Relaxed structures: Zn0.125Cd0.875Se/Zn0.3125Cd0.1875Mg0.5Se0.75Te0.25 on Zn0.25Cd0.75Se(001)

Each layer is strained to the substrate's lattice, and an alloy is one quasirandom cell.

A superlattice of the two layers (Cd24Mg14Se42Te6Zn10), relaxed in r2SCAN:
96
Lattice="8.4825 0 0 0 8.4825 0 0 0 36.3732" pbc="T T T"
Zn 0.016 0.049 0.739
Cd 8.464 4.198 0.671
Cd 4.274 4.268 0.79
Cd 4.245 8.462 0.868
Se 1.982 0.01 2.217
Se 6.511 0.129 2.258
Se 6.402 4.132 2.346
Se 2.094 4.255 2.256
Cd 6.406 6.395 3.741
Cd 2.11 2.124 3.797
Zn 6.399 2.109 3.768
Cd 2.076 6.383 3.796
Se 4.369 2.117 5.2
Se 8.373 2.13 5.249
Se 4.253 6.37 5.288
Se 8.468 6.363 5.374
Cd 4.258 0.027 6.835
Cd 4.262 4.22 6.843
Cd 8.464 0.042 6.869
Cd 8.465 4.209 6.883
Se 2.126 0.013 8.408
Se 6.353 0.005 8.437
Se 2.123 4.242 8.434
Se 6.361 4.246 8.463
Cd 2.086 2.113 10.01
Cd 6.387 2.112 10.013
Cd 2.084 6.384 10.02
Cd 6.383 6.381 10.021
Se 4.24 2.136 11.523
Se 8.473 2.024 11.633
Se 4.243 6.353 11.555
Se 8.461 6.475 11.663
Cd 4.288 0.02 13.086
Zn 8.441 0.025 13.087
Cd 4.275 4.226 13.119
Cd 8.446 4.235 13.11
Se 2.015 0.009 14.443
Se 6.464 0.105 14.605
Se 2.12 4.241 14.621
Se 6.359 4.135 14.741
Cd 2.114 2.059 16.097
Zn 6.374 2.086 16.122
Cd 2.127 6.43 16.075
Cd 6.35 6.397 16.138
Se 8.384 2.044 17.551
Se 4.338 2.069 17.563
Se 0.026 6.441 17.653
Se 4.204 6.39 17.709
Mg 4.123 4.182 19.035
Mg 8.473 0.028 19.133
Cd 0.055 4.217 19.063
Mg 4.242 0.039 19.151
Se 2.099 0.057 20.605
Se 6.374 8.464 20.593
Se 2.143 4.164 20.698
Te 6.309 4.262 20.696
Zn 2.041 2.072 22.056
Mg 2.108 6.39 22.083
Mg 6.511 1.972 22.159
Mg 6.371 6.518 22.245
Se 0.117 1.987 23.634
Te 4.165 2.052 23.58
Se 4.198 6.446 23.582
Se 0.042 6.488 23.635
Cd 0.037 4.242 25.072
Zn 0.062 8.463 25.124
Cd 4.212 4.326 25.158
Mg 4.215 8.369 25.234
Se 6.456 0 26.515
Se 2.05 8.426 26.603
Se 6.39 4.232 26.656
Se 2.099 4.293 26.74
Zn 2.12 2.078 27.895
Zn 6.374 2.085 27.867
Zn 2.099 6.406 28.068
Mg 6.375 6.389 28.076
Te 0.006 2.041 29.413
Te 4.243 2.077 29.417
Se 0.072 6.441 29.45
Se 4.155 6.391 29.475
Cd 0.09 4.315 30.996
Mg 4.055 4.33 31.011
Mg 0.035 8.357 31.116
Mg 4.197 8.378 31.115
Se 6.371 8.406 32.512
Te 6.309 4.314 32.598
Se 2.101 8.468 32.631
Se 2.115 4.223 32.713
Mg 6.525 1.978 34
Zn 2.027 2.074 33.989
Mg 2.089 6.382 34.182
Mg 6.37 6.512 34.233
Te 4.198 2.09 35.45
Se 0.084 1.989 35.542
Se 4.229 6.393 35.603
Se 8.474 6.502 35.691
